Relaxed structures from a DFT study of an adlayer of CH2CHCH2 on Ni/Si-terminated NiSi(010) (axes b < a < c)

They can include metastable forms and reference structures, such as a clean host or a free molecule. Learned potentials proposed many of the starting structures, and made any amorphous part.

A slab (C18H30Ni40Si40), relaxed in rev-vdW-DF2 with the first 32 atoms held:
128
Lattice="11.2008 0 0 -5.6004 10.3126 0 0 0 25" pbc="T T F"
Ni 1.742 0.04 6
Ni 7.342 0.04 6
Si -0.473 0.931 6
Si 5.128 0.931 6
Ni 1.058 2.618 6
Ni 6.659 2.618 6
Si 3.273 3.509 6
Si 8.873 3.509 6
Ni 1.742 5.196 6
Ni 7.343 5.196 6
Si -0.473 6.087 6
Si 5.128 6.087 6
Ni 1.058 7.774 6
Ni 6.659 7.774 6
Si -2.328 8.666 6
Si 3.273 8.666 6
Si 2.328 1.647 7.682
Si 7.928 1.647 7.682
Ni -1.058 2.538 7.682
Ni 4.542 2.538 7.682
Si 0.473 4.225 7.682
Si 6.073 4.225 7.682
Ni -1.742 5.117 7.682
Ni 3.858 5.117 7.682
Si -3.273 6.803 7.682
Si 2.328 6.803 7.682
Ni -1.058 7.695 7.682
Ni 4.542 7.695 7.682
Si 0.473 9.382 7.682
Si 6.073 9.382 7.682
Ni -1.742 10.273 7.682
Ni 3.858 10.273 7.682
Si -0.462 0.925 9.341
Si 5.138 0.925 9.341
Si 3.283 3.546 9.336
Si 8.883 3.546 9.336
Ni 1.744 5.221 9.349
Ni 7.345 5.221 9.349
Ni 1.751 0.025 9.351
Ni 7.351 0.025 9.351
Ni 1.056 2.651 9.386
Ni 6.656 2.651 9.386
Si -0.478 6.107 9.363
Si 5.122 6.107 9.363
Ni 1.063 7.776 9.401
Ni 6.664 7.776 9.401
Si -2.324 8.637 9.365
Si 3.276 8.637 9.365
Si 2.45 1.637 10.896
Si 8.05 1.636 10.896
Ni -1.042 2.544 10.993
Ni 4.559 2.544 10.993
Si 0.403 9.403 11.007
Si 6.004 9.403 11.007
Si 0.476 4.313 11.079
Si 6.077 4.313 11.079
Ni -1.722 5.118 11.057
Ni 3.878 5.118 11.057
Si -3.246 6.764 11.087
Si 2.355 6.764 11.087
Ni -1.099 7.681 11.105
Ni 4.502 7.681 11.105
Ni -1.746 10.23 11.052
Ni 3.855 10.23 11.052
Ni 1.081 2.553 12.345
Ni 6.681 2.553 12.346
Ni 1.663 0.142 12.526
Ni 7.263 0.142 12.527
Ni 1.077 7.866 12.477
Ni 6.677 7.866 12.477
Si 3.198 3.474 12.599
Si 8.798 3.474 12.599
Si -0.522 0.978 12.677
Si 5.078 0.978 12.677
Si -0.383 6.099 12.67
Si 5.217 6.099 12.67
Si -2.398 8.739 12.742
Si 3.202 8.739 12.742
Ni 1.789 5.23 12.762
Ni 7.389 5.23 12.762
C 1.938 1.725 13.996
C 7.538 1.726 13.997
H 2.045 0.61 14.219
H 7.645 0.611 14.22
C 3.263 2.425 14.24
C 8.864 2.426 14.24
C 4.38 1.423 14.415
C 9.98 1.423 14.415
H 0.357 8.277 14.37
H 5.957 8.277 14.37
H -1.236 4.622 14.543
H 4.364 4.622 14.544
C -0.502 5.425 14.481
C 5.099 5.425 14.481
C -1.826 8.498 14.586
C 3.774 8.498 14.586
H 1.179 2.03 14.721
H 6.78 2.031 14.721
C 0.869 4.878 14.665
C 6.47 4.878 14.666
H -2.09 7.438 14.702
H 3.51 7.438 14.702
H 0.964 3.813 14.863
H 6.564 3.813 14.863
C 1.943 5.711 14.896
C 7.544 5.711 14.896
H 4.013 0.557 14.974
H 9.613 0.556 14.973
H -0.415 1.847 15.025
H 5.185 1.846 15.025
H 1.752 6.774 15.037
H 7.353 6.774 15.037
H 3.175 3.079 15.127
H 8.775 3.08 15.127
C -0.426 8.673 15.051
C 5.174 8.673 15.051
H -0.727 6.188 15.238
H 4.873 6.189 15.238
H -2.531 9.047 15.235
H 3.069 9.047 15.234
H -2.742 5.322 15.329
H 2.858 5.322 15.329
C -0.021 9.21 16.207
C 5.579 9.211 16.207
H -4.564 9.262 16.471
H 1.037 9.262 16.471
H -0.73 9.622 16.931
H 4.87 9.622 16.93

A slab (C18H30Ni40Si40), relaxed in rev-vdW-DF2 with the first 32 atoms held:
128
Lattice="11.2008 0 0 -5.6004 10.3126 0 0 0 25" pbc="T T F"
Ni 1.742 0.04 6
Ni 7.342 0.04 6
Si -0.473 0.931 6
Si 5.128 0.931 6
Ni 1.058 2.618 6
Ni 6.659 2.618 6
Si 3.273 3.509 6
Si 8.873 3.509 6
Ni 1.742 5.196 6
Ni 7.343 5.196 6
Si -0.473 6.087 6
Si 5.128 6.087 6
Ni 1.058 7.774 6
Ni 6.659 7.774 6
Si -2.328 8.666 6
Si 3.273 8.666 6
Si 2.328 1.647 7.682
Si 7.928 1.647 7.682
Ni -1.058 2.538 7.682
Ni 4.542 2.538 7.682
Si 0.473 4.225 7.682
Si 6.073 4.225 7.682
Ni -1.742 5.117 7.682
Ni 3.858 5.117 7.682
Si -3.273 6.803 7.682
Si 2.328 6.803 7.682
Ni -1.058 7.695 7.682
Ni 4.542 7.695 7.682
Si 0.473 9.382 7.682
Si 6.073 9.382 7.682
Ni -1.742 10.273 7.682
Ni 3.858 10.273 7.682
Si -0.473 0.915 9.346
Si 5.141 0.917 9.336
Si 3.27 3.549 9.339
Si 8.875 3.555 9.337
Si -0.429 6.081 9.323
Si -2.356 8.676 9.307
Ni 1.733 0.04 9.358
Ni 7.355 0.022 9.356
Ni 1.053 2.639 9.376
Ni 6.65 2.635 9.384
Ni 1.757 5.228 9.386
Ni 7.321 5.225 9.366
Si 5.073 6.117 9.393
Ni 1.085 7.781 9.392
Ni 6.64 7.788 9.377
Si 3.289 8.623 9.38
Si 2.416 1.616 10.929
Si 8.056 1.653 10.91
Ni -1.057 7.687 10.937
Ni -1.034 2.536 10.978
Ni 4.526 2.523 10.992
Si 5.964 4.269 10.989
Ni -1.658 5.149 11.012
Si -3.174 6.859 10.985
Si 0.42 9.392 11.015
Si 5.987 9.391 11.03
Ni -1.744 10.223 11.038
Si 0.476 4.292 11.085
Ni 3.819 5.122 11.14
Ni 4.491 7.648 11.145
Ni 3.849 10.216 11.057
Si 2.303 6.805 11.182
Ni 7.391 5.221 12.334
Ni 1.058 2.529 12.379
Ni 6.708 2.622 12.377
Ni 6.681 7.815 12.446
Ni 7.299 0.166 12.462
Ni 1.628 0.116 12.586
Si 5.136 0.986 12.619
Si 8.86 3.532 12.562
Ni 1.005 7.955 12.634
Si 10.615 0.986 12.704
Si 3.166 3.448 12.65
Si -0.439 6.201 12.734
Si -2.415 8.695 12.678
Ni 1.641 5.217 12.818
Si 5.29 6.024 12.755
Si 3.182 8.732 12.754
C 1.936 1.709 14.036
H -2.587 6.183 14.096
C 7.49 2.203 14.182
C -1.561 6.56 14.245
H 1.917 0.605 14.33
C 3.312 2.309 14.258
C 8.932 2.667 14.294
H 4.911 4.233 14.304
C -1.495 8.094 14.285
C -0.016 8.467 14.306
C 4.406 1.261 14.36
C 9.886 1.486 14.424
C 5.013 5.307 14.549
H 5.876 8.124 14.471
H 7.364 1.165 14.553
C 3.706 8.486 14.607
H 0.159 9.519 14.559
H 1.185 2.173 14.688
H 6.772 2.853 14.709
H 3.403 7.435 14.745
H 3.999 0.345 14.816
C 1.233 4.824 14.845
H 9.367 0.647 14.903
H 2.076 4.135 14.939
H 0.293 4.255 14.914
H 5.218 1.603 15.017
H 4.064 5.614 15.011
H -0.472 1.728 15.085
H 9.066 3.398 15.112
H 7.125 5.087 15.114
H 0.523 7.86 15.052
C 5.109 8.664 15.06
H 3.316 2.926 15.173
H -1.161 6.135 15.176
H -2.047 8.488 15.167
H 3.002 9.077 15.219
C 6.159 5.448 15.49
C 1.361 5.799 15.931
H 2.29 6.382 15.96
C 5.528 9.357 16.125
H -4.614 9.393 16.391
C 6.103 5.942 16.731
H 4.835 9.896 16.776
C 0.5 5.989 16.949
H -0.428 5.418 17.032
H 5.171 6.325 17.154
H 6.993 5.996 17.361
H 0.713 6.701 17.748

A slab (C18H30Ni40Si40), relaxed in rev-vdW-DF2 with the first 32 atoms held:
128
Lattice="11.2008 0 0 -5.6004 10.3126 0 0 0 25" pbc="T T F"
Ni 1.742 0.04 6
Ni 7.342 0.04 6
Si -0.473 0.931 6
Si 5.128 0.931 6
Ni 1.058 2.618 6
Ni 6.659 2.618 6
Si 3.273 3.509 6
Si 8.873 3.509 6
Ni 1.742 5.196 6
Ni 7.343 5.196 6
Si -0.473 6.087 6
Si 5.128 6.087 6
Ni 1.058 7.774 6
Ni 6.659 7.774 6
Si -2.328 8.666 6
Si 3.273 8.666 6
Si 2.328 1.647 7.682
Si 7.928 1.647 7.682
Ni -1.058 2.538 7.682
Ni 4.542 2.538 7.682
Si 0.473 4.225 7.682
Si 6.073 4.225 7.682
Ni -1.742 5.117 7.682
Ni 3.858 5.117 7.682
Si -3.273 6.803 7.682
Si 2.328 6.803 7.682
Ni -1.058 7.695 7.682
Ni 4.542 7.695 7.682
Si 0.473 9.382 7.682
Si 6.073 9.382 7.682
Ni -1.742 10.273 7.682
Ni 3.858 10.273 7.682
Si -0.467 0.916 9.343
Si 5.132 0.913 9.343
Si 3.276 3.545 9.337
Si 8.878 3.551 9.345
Si 5.153 6.114 9.343
Si 3.281 8.665 9.35
Ni 1.757 0.017 9.351
Ni 7.341 0.029 9.355
Ni 1.051 2.63 9.38
Ni 6.653 2.644 9.379
Ni 1.732 5.224 9.362
Ni 7.359 5.226 9.357
Si -0.514 6.12 9.387
Ni 1.047 7.789 9.376
Ni 6.678 7.785 9.415
Si -2.309 8.623 9.386
Si 2.454 1.627 10.9
Si 8.024 1.629 10.91
Ni -1.069 2.519 11
Ni 4.57 2.53 10.98
Si 0.39 4.268 10.996
Ni 3.924 5.142 11.005
Si 2.408 6.849 10.994
Si 0.388 9.384 11.017
Si 6.023 9.431 11.021
Si 6.081 4.304 11.073
Ni -1.743 5.116 11.128
Si -3.266 6.757 11.132
Ni 4.522 7.717 11.088
Ni -1.754 10.209 11.065
Ni 3.855 10.238 11.069
Ni -1.111 7.651 11.162
Ni 1.095 2.592 12.337
Ni 6.675 2.548 12.374
Ni 1.819 5.209 12.361
Ni 7.242 0.131 12.535
Ni 1.677 0.172 12.545
Ni 1.088 7.831 12.452
Ni 6.655 7.889 12.498
Si 3.246 3.488 12.559
Si 8.793 3.47 12.645
Si -0.492 0.982 12.676
Si 5.058 0.971 12.68
Si 5.183 6.14 12.665
Si 3.179 8.72 12.749
Ni 7.329 5.203 12.792
Si -0.281 6.025 12.751
Si -2.421 8.733 12.78
C 7.545 1.712 14.023
C 1.908 1.973 14.069
H 7.628 0.596 14.237
C 8.886 2.39 14.264
C 3.306 2.525 14.255
H 1.823 0.908 14.421
C 4.326 1.412 14.403
C 10.005 1.381 14.411
H -0.731 4.355 14.509
C 4.954 5.597 14.502
H 0.29 8.143 14.512
H 5.819 8.343 14.453
H 1.161 2.547 14.636
C 6.217 4.813 14.636
C -0.372 5.394 14.607
C -1.888 8.47 14.631
C 3.61 8.468 14.626
H 6.126 3.729 14.683
H 1.741 4.801 14.685
H 4.053 5.009 14.694
H -2.172 7.411 14.739
H 6.795 2.033 14.752
H 3.248 7.437 14.791
H 9.635 0.5 14.941
H 3.855 0.551 14.885
C 7.425 5.426 14.932
H -0.381 1.773 15.033
H 5.145 1.708 15.072
H 3.334 3.206 15.123
C -0.494 8.644 15.113
C 5.001 8.632 15.145
H 8.82 3.023 15.164
C 0.982 5.377 15.236
H -1.087 5.935 15.239
H 4.977 6.45 15.188
H 7.416 6.489 15.181
H 2.906 9.095 15.201
H 8.268 4.851 15.306
H -2.601 9.035 15.258
C -0.11 9.298 16.215
C 5.349 9.098 16.349
C 1.343 5.971 16.38
H 0.94 9.345 16.511
H -4.803 9.181 16.645
H 2.362 5.886 16.764
H -0.828 9.807 16.864
H 0.637 6.563 16.966
H 4.603 9.421 17.08

A slab (C18H30Ni40Si40), relaxed in rev-vdW-DF2 with the first 32 atoms held:
128
Lattice="11.2008 0 0 -5.6004 10.3126 0 0 0 25" pbc="T T F"
Ni 1.742 0.04 6
Ni 7.342 0.04 6
Si -0.473 0.931 6
Si 5.128 0.931 6
Ni 1.058 2.618 6
Ni 6.659 2.618 6
Si 3.273 3.509 6
Si 8.873 3.509 6
Ni 1.742 5.196 6
Ni 7.343 5.196 6
Si -0.473 6.087 6
Si 5.128 6.087 6
Ni 1.058 7.774 6
Ni 6.659 7.774 6
Si -2.328 8.666 6
Si 3.273 8.666 6
Si 2.328 1.647 7.682
Si 7.928 1.647 7.682
Ni -1.058 2.538 7.682
Ni 4.542 2.538 7.682
Si 0.473 4.225 7.682
Si 6.073 4.225 7.682
Ni -1.742 5.117 7.682
Ni 3.858 5.117 7.682
Si -3.273 6.803 7.682
Si 2.328 6.803 7.682
Ni -1.058 7.695 7.682
Ni 4.542 7.695 7.682
Si 0.473 9.382 7.682
Si 6.073 9.382 7.682
Ni -1.742 10.273 7.682
Ni 3.858 10.273 7.682
Si -0.474 0.915 9.346
Si 5.141 0.918 9.337
Si 3.271 3.548 9.339
Si 8.874 3.554 9.336
Si -0.429 6.081 9.323
Si -2.356 8.677 9.307
Ni 1.733 0.041 9.358
Ni 7.354 0.023 9.357
Ni 1.053 2.639 9.376
Ni 6.651 2.635 9.384
Ni 1.757 5.227 9.386
Ni 7.321 5.225 9.366
Si 5.073 6.117 9.392
Ni 1.085 7.78 9.392
Ni 6.64 7.788 9.377
Si 3.288 8.624 9.38
Si 2.416 1.617 10.931
Si 8.056 1.654 10.913
Ni -1.057 7.687 10.936
Ni -1.035 2.536 10.978
Ni 4.527 2.523 10.994
Si 5.965 4.269 10.99
Ni -1.659 5.151 11.011
Si -3.175 6.86 10.984
Si 0.418 9.39 11.014
Si 5.986 9.392 11.029
Ni -1.744 10.225 11.04
Si 0.475 4.291 11.084
Ni 3.82 5.121 11.138
Ni 4.491 7.648 11.144
Ni 3.849 10.216 11.057
Si 2.304 6.805 11.181
Ni 7.39 5.224 12.335
Ni 1.057 2.528 12.38
Ni 6.71 2.625 12.385
Ni 6.68 7.816 12.445
Ni 7.3 0.161 12.456
Ni 1.626 0.117 12.587
Si 5.14 0.987 12.623
Si 3.165 3.449 12.65
Si 8.861 3.535 12.562
Ni 1.006 7.952 12.634
Si 10.61 0.988 12.706
Si -0.44 6.2 12.734
Si -2.415 8.697 12.678
Ni 1.639 5.217 12.816
Si 5.289 6.026 12.752
Si 3.184 8.73 12.755
C 1.935 1.708 14.038
H -2.589 6.182 14.097
C 7.488 2.24 14.2
C -1.562 6.561 14.246
H 1.918 0.604 14.331
C 3.309 2.31 14.258
C 8.937 2.684 14.3
H 4.935 4.228 14.287
C -1.495 8.095 14.284
C -0.016 8.468 14.304
C 4.406 1.265 14.362
C 9.877 1.49 14.425
C 4.995 5.303 14.54
H 5.887 8.142 14.467
H 7.349 1.208 14.578
C 3.714 8.487 14.606
H 0.159 9.52 14.557
H 1.182 2.171 14.691
H 6.782 2.908 14.72
H 3.422 7.433 14.747
H 4.003 0.35 14.822
C 1.227 4.824 14.843
H 9.347 0.654 14.896
H 2.064 4.128 14.937
H 0.282 4.262 14.915
H 5.218 1.613 15.017
H 4.021 5.577 14.972
H -0.481 1.718 15.091
H 9.09 3.418 15.112
H 0.523 7.861 15.051
C 5.116 8.678 15.056
H 3.314 2.93 15.171
H 7.096 5.166 15.172
H -1.161 6.136 15.177
H -2.047 8.491 15.166
H 3.006 9.072 15.22
C 6.103 5.477 15.519
C 1.364 5.8 15.927
H 2.296 6.378 15.952
C 5.532 9.377 16.117
H -4.61 9.423 16.381
C 5.979 5.947 16.764
H 4.836 9.911 16.769
C 0.507 5.999 16.947
H -0.424 5.433 17.035
H 5.016 6.281 17.157
H 6.84 6.031 17.429
H 0.727 6.712 17.743

A slab (C21H35Ni40Si40), relaxed in rev-vdW-DF2 with the first 32 atoms held:
136
Lattice="11.2008 0 0 -5.6004 10.3126 0 0 0 25" pbc="T T F"
Ni 1.742 0.04 6
Ni 7.342 0.04 6
Si -0.473 0.931 6
Si 5.128 0.931 6
Ni 1.058 2.618 6
Ni 6.659 2.618 6
Si 3.273 3.509 6
Si 8.873 3.509 6
Ni 1.742 5.196 6
Ni 7.343 5.196 6
Si -0.473 6.087 6
Si 5.128 6.087 6
Ni 1.058 7.774 6
Ni 6.659 7.774 6
Si -2.328 8.666 6
Si 3.273 8.666 6
Si 2.328 1.647 7.682
Si 7.928 1.647 7.682
Ni -1.058 2.538 7.682
Ni 4.542 2.538 7.682
Si 0.473 4.225 7.682
Si 6.073 4.225 7.682
Ni -1.742 5.117 7.682
Ni 3.858 5.117 7.682
Si -3.273 6.803 7.682
Si 2.328 6.803 7.682
Ni -1.058 7.695 7.682
Ni 4.542 7.695 7.682
Si 0.473 9.382 7.682
Si 6.073 9.382 7.682
Ni -1.742 10.273 7.682
Ni 3.858 10.273 7.682
Si 5.125 0.928 9.341
Si 3.269 3.535 9.34
Si 8.87 3.557 9.332
Si -0.421 6.077 9.314
Si -2.366 8.679 9.295
Ni 1.728 0.042 9.357
Ni 7.356 0.027 9.356
Si -0.486 0.912 9.36
Ni 1.057 2.631 9.384
Ni 6.658 2.63 9.393
Ni 1.763 5.218 9.373
Ni 7.317 5.235 9.369
Si 5.073 6.122 9.388
Ni 1.095 7.78 9.409
Ni 6.631 7.795 9.368
Si 3.303 8.635 9.392
Si 8.073 1.645 10.925
Ni -1.071 7.687 10.902
Si 2.392 1.607 10.968
Ni 4.524 2.524 10.998
Ni -1.02 2.558 10.972
Si 5.976 4.261 10.986
Ni -1.669 5.159 10.992
Si -3.198 6.888 10.996
Si 0.387 9.42 10.976
Si 6.008 9.382 11.035
Si 0.487 4.296 11.09
Ni 3.834 5.116 11.124
Ni -1.776 10.231 11.06
Ni 3.865 10.195 11.114
Si 2.326 6.781 11.16
Ni 4.504 7.649 11.179
Ni 7.394 5.234 12.328
Ni 7.28 0.146 12.445
Ni 1.076 2.53 12.421
Ni 6.722 2.623 12.387
Ni 0.967 7.933 12.512
Si 5.133 1.002 12.635
Si 8.865 3.551 12.553
Ni 6.72 7.856 12.585
Ni 1.596 0.024 12.722
Si 10.597 1.061 12.692
Si 3.185 3.468 12.658
Si 5.299 6.027 12.735
Si -0.449 6.176 12.699
Si -2.326 8.688 12.669
Ni 1.642 5.225 12.823
Si 3.117 8.697 12.799
C 1.975 1.829 14.11
H -2.571 6.194 14.105
C 7.5 2.284 14.215
C -1.534 6.553 14.235
H 6.093 7.985 14.245
C 0.056 8.419 14.234
C 3.371 2.393 14.284
C 8.95 2.726 14.302
H 5.084 4.254 14.315
C -1.421 8.083 14.258
H 1.98 0.765 14.436
C 4.428 1.299 14.382
C 9.893 1.533 14.424
C -4.803 9.066 14.394
H 5.463 9.631 14.42
C 4.964 5.332 14.527
H 0.254 9.464 14.503
H 7.361 1.259 14.607
H 1.232 2.329 14.743
H 6.801 2.967 14.726
H 2.557 7.46 14.724
H 4.311 7.622 14.725
C 3.378 8.189 14.682
H 3.995 0.399 14.846
H 3.924 5.487 14.843
H 9.363 0.704 14.909
H 0.271 4.259 14.882
C 1.215 4.825 14.879
H 5.26 1.613 15.03
H 2.057 4.136 14.959
H 0.586 7.783 14.958
H -0.455 1.778 15.073
H 9.114 3.469 15.103
H -1.9 8.521 15.15
H 3.424 3.035 15.18
H -1.119 6.121 15.154
H 6.988 5.513 15.376
C 5.929 5.704 15.597
C -4.126 9.092 15.698
H -3.549 8.199 15.947
C 3.342 9.083 15.875
C 1.315 5.724 16.032
H 2.279 6.226 16.176
H 4.318 9.466 16.191
H 0.793 0.646 16.505
H 1.284 9.026 16.461
C -4.222 10.048 16.644
C 2.293 9.388 16.654
C 5.603 6.222 16.788
H -0.569 5.407 16.997
C 0.399 5.915 17.004
H 4.566 6.438 17.059
H 6.364 6.457 17.534
H 2.433 10.017 17.535
H -3.721 9.931 17.605
H 0.612 6.558 17.859

A slab (C21H35Ni40Si40), relaxed in rev-vdW-DF2 with the first 32 atoms held:
136
Lattice="11.2008 0 0 -5.6004 10.3126 0 0 0 25" pbc="T T F"
Ni 1.742 0.04 6
Ni 7.342 0.04 6
Si -0.473 0.931 6
Si 5.128 0.931 6
Ni 1.058 2.618 6
Ni 6.659 2.618 6
Si 3.273 3.509 6
Si 8.873 3.509 6
Ni 1.742 5.196 6
Ni 7.343 5.196 6
Si -0.473 6.087 6
Si 5.128 6.087 6
Ni 1.058 7.774 6
Ni 6.659 7.774 6
Si -2.328 8.666 6
Si 3.273 8.666 6
Si 2.328 1.647 7.682
Si 7.928 1.647 7.682
Ni -1.058 2.538 7.682
Ni 4.542 2.538 7.682
Si 0.473 4.225 7.682
Si 6.073 4.225 7.682
Ni -1.742 5.117 7.682
Ni 3.858 5.117 7.682
Si -3.273 6.803 7.682
Si 2.328 6.803 7.682
Ni -1.058 7.695 7.682
Ni 4.542 7.695 7.682
Si 0.473 9.382 7.682
Si 6.073 9.382 7.682
Ni -1.742 10.273 7.682
Ni 3.858 10.273 7.682
Ni 7.368 0.013 9.348
Si 5.146 0.929 9.327
Si 3.28 3.553 9.347
Si 8.868 3.557 9.334
Si -0.455 6.107 9.337
Si -2.346 8.656 9.329
Ni 1.735 0.029 9.352
Si -0.468 0.897 9.351
Ni 1.051 2.639 9.37
Ni 6.659 2.639 9.385
Ni 1.756 5.222 9.35
Ni 7.323 5.245 9.382
Si 5.082 6.121 9.391
Ni 1.085 7.771 9.394
Ni 6.636 7.791 9.378
Si 3.306 8.614 9.399
Si 2.425 1.64 10.905
Si 8.077 1.628 10.896
Ni -1.026 2.538 10.964
Ni 4.548 2.526 10.999
Si 6.003 4.269 11.018
Ni -1.705 5.16 10.995
Ni -1.112 7.705 11.031
Si 0.389 9.406 10.962
Ni -1.75 10.252 11.025
Si 0.461 4.309 11.054
Ni 3.87 5.112 11.129
Si 2.34 6.73 11.13
Si -3.256 6.898 11.073
Si 6.027 9.355 11.06
Ni 3.866 10.179 11.074
Ni 4.503 7.64 11.222
Ni 7.277 0.125 12.416
Ni 1.083 2.564 12.367
Ni 6.728 2.584 12.367
Ni 7.427 5.195 12.378
Ni 1.014 7.856 12.42
Ni 1.675 0.161 12.546
Si -0.527 0.994 12.642
Si 5.141 0.961 12.647
Si 3.2 3.463 12.646
Si 8.869 3.485 12.572
Si -0.45 6.144 12.641
Ni 6.709 7.942 12.716
Si -2.351 8.768 12.718
Ni 1.689 5.167 12.793
Si 5.359 6.066 12.779
Si 3.138 8.681 12.809
C 1.976 1.714 14.034
C 7.523 2.108 14.155
H 2.022 0.61 14.296
C 3.33 2.365 14.252
C 8.966 2.543 14.282
H 4.752 4.311 14.31
C 4.455 1.364 14.38
C 9.932 1.365 14.375
H 0.207 3.644 14.439
H 0.393 8.283 14.388
H 7.347 1.083 14.533
C -0.737 5.636 14.474
C -1.796 8.536 14.523
H 5.471 9.362 14.488
C 0.419 4.706 14.56
C 5.019 5.356 14.551
H 1.228 2.102 14.734
H 6.833 2.794 14.671
H -1.708 5.173 14.679
H -2.213 7.535 14.727
H 2.282 7.641 14.711
C 6.14 8.52 14.683
H 9.43 0.49 14.804
H 5.556 7.601 14.764
C 2.881 8.562 14.783
H 4.105 0.498 14.945
H 2.146 9.38 14.859
H 5.281 1.784 14.967
C 1.67 5.136 14.97
H 7.168 5.12 14.991
H 4.136 5.792 15.04
H -0.447 1.591 15.069
H 9.095 3.23 15.137
C -0.416 8.636 15.052
H -2.448 9.203 15.1
H 3.305 2.978 15.166
H -0.576 6.473 15.16
H 2.422 4.428 15.3
H 1.759 6.139 15.389
C 6.196 5.306 15.472
C -4.322 8.701 15.922
C 3.642 8.509 16.058
H 4.219 7.606 16.264
H -3.798 7.818 16.303
C -0.105 9.074 16.278
H 0.774 0.41 16.415
H 0.918 9.081 16.654
C -4.285 9.815 16.687
C 6.146 5.433 16.802
H 8.6 0.051 16.894
H -0.886 9.431 16.957
C 3.571 9.439 17.021
H 5.205 5.624 17.326
H 7.046 5.357 17.416
H -3.743 9.832 17.635
H 4.102 9.315 17.965

A slab (C21H35Ni40Si40), relaxed in rev-vdW-DF2 with the first 32 atoms held:
136
Lattice="11.2008 0 0 -5.6004 10.3126 0 0 0 25" pbc="T T F"
Ni 1.742 0.04 6
Ni 7.342 0.04 6
Si -0.473 0.931 6
Si 5.128 0.931 6
Ni 1.058 2.618 6
Ni 6.659 2.618 6
Si 3.273 3.509 6
Si 8.873 3.509 6
Ni 1.742 5.196 6
Ni 7.343 5.196 6
Si -0.473 6.087 6
Si 5.128 6.087 6
Ni 1.058 7.774 6
Ni 6.659 7.774 6
Si -2.328 8.666 6
Si 3.273 8.666 6
Si 2.328 1.647 7.682
Si 7.928 1.647 7.682
Ni -1.058 2.538 7.682
Ni 4.542 2.538 7.682
Si 0.473 4.225 7.682
Si 6.073 4.225 7.682
Ni -1.742 5.117 7.682
Ni 3.858 5.117 7.682
Si -3.273 6.803 7.682
Si 2.328 6.803 7.682
Ni -1.058 7.695 7.682
Ni 4.542 7.695 7.682
Si 0.473 9.382 7.682
Si 6.073 9.382 7.682
Ni -1.742 10.273 7.682
Ni 3.858 10.273 7.682
Ni 7.367 0.015 9.341
Si 5.15 0.928 9.324
Si 3.272 3.556 9.335
Si 8.866 3.557 9.333
Si -0.433 6.086 9.32
Si -2.371 8.668 9.296
Ni 1.726 0.033 9.358
Si -0.476 0.893 9.355
Ni 1.048 2.636 9.371
Ni 6.655 2.64 9.383
Ni 1.76 5.23 9.373
Ni 7.321 5.241 9.373
Si 5.067 6.12 9.393
Ni 1.094 7.781 9.415
Ni 6.629 7.786 9.387
Si 3.305 8.614 9.393
Si 2.43 1.636 10.901
Si 8.067 1.618 10.896
Ni -1.081 7.694 10.907
Ni -1.032 2.529 10.958
Ni 4.535 2.544 10.983
Si 5.989 4.28 10.999
Ni -1.673 5.155 10.997
Si -3.216 6.887 11.044
Si 0.414 9.431 10.992
Ni -1.744 10.237 11.008
Si 0.461 4.305 11.062
Ni 3.843 5.123 11.144
Si 6.007 9.355 11.062
Ni 3.85 10.173 11.09
Si 2.318 6.777 11.177
Ni 4.495 7.635 11.203
Ni 1.073 2.552 12.341
Ni 6.722 2.599 12.341
Ni 7.432 5.186 12.351
Ni 1.684 0.141 12.539
Ni 7.291 0.177 12.53
Ni 0.954 7.937 12.521
Si -0.522 0.98 12.647
Si 5.119 0.994 12.6
Si 3.172 3.458 12.649
Si 8.884 3.492 12.572
Si -2.386 8.717 12.65
Si -0.465 6.185 12.705
Ni 6.689 7.896 12.677
Ni 1.619 5.194 12.816
Si 5.354 6.025 12.775
Si 3.107 8.694 12.815
C 1.96 1.695 13.994
C 7.551 1.949 14.063
H 5.048 4.109 14.125
H -2.613 6.218 14.089
C 3.32 2.31 14.241
C -1.577 6.581 14.22
C -1.466 8.11 14.223
C 0.011 8.429 14.231
H 1.966 0.596 14.289
C 4.413 1.261 14.35
C 8.95 2.509 14.255
H 7.49 0.881 14.411
C 9.985 1.402 14.387
C 4.994 5.153 14.49
H 5.641 9.208 14.544
H 0.217 9.475 14.487
H 1.192 2.143 14.634
H 6.792 2.507 14.636
H 4.073 7.415 14.727
H 2.325 7.566 14.735
C 3.257 8.142 14.701
C 6.347 8.384 14.694
H 4.005 0.347 14.809
C 1.125 4.74 14.836
H 3.966 5.315 14.844
H 9.527 0.533 14.876
H 1.819 3.905 14.917
H 0.096 4.351 14.866
H 5.816 7.447 14.885
H 5.223 1.601 15.01
H -0.397 1.721 15.044
H 0.508 7.8 14.985
H 8.981 3.204 15.114
H -1.969 8.553 15.099
H 3.31 2.931 15.154
H -1.173 6.164 15.153
H 7.031 5.112 15.326
C 5.979 5.271 15.601
C -4.003 8.607 15.857
C 3.35 9.016 15.903
C 1.417 5.639 15.956
H 2.46 5.958 16.056
H -3.452 7.73 16.217
H 4.365 9.26 16.235
H 1.099 0.317 16.351
H 1.288 9.245 16.422
C -3.929 9.733 16.601
C 2.331 9.465 16.653
C 5.673 5.514 16.881
C 0.58 6.044 16.933
H -0.468 5.735 16.97
H 4.642 5.686 17.201
H -3.319 9.776 17.504
H 2.526 10.068 17.542
H 6.443 5.563 17.652
H 0.937 6.671 17.752
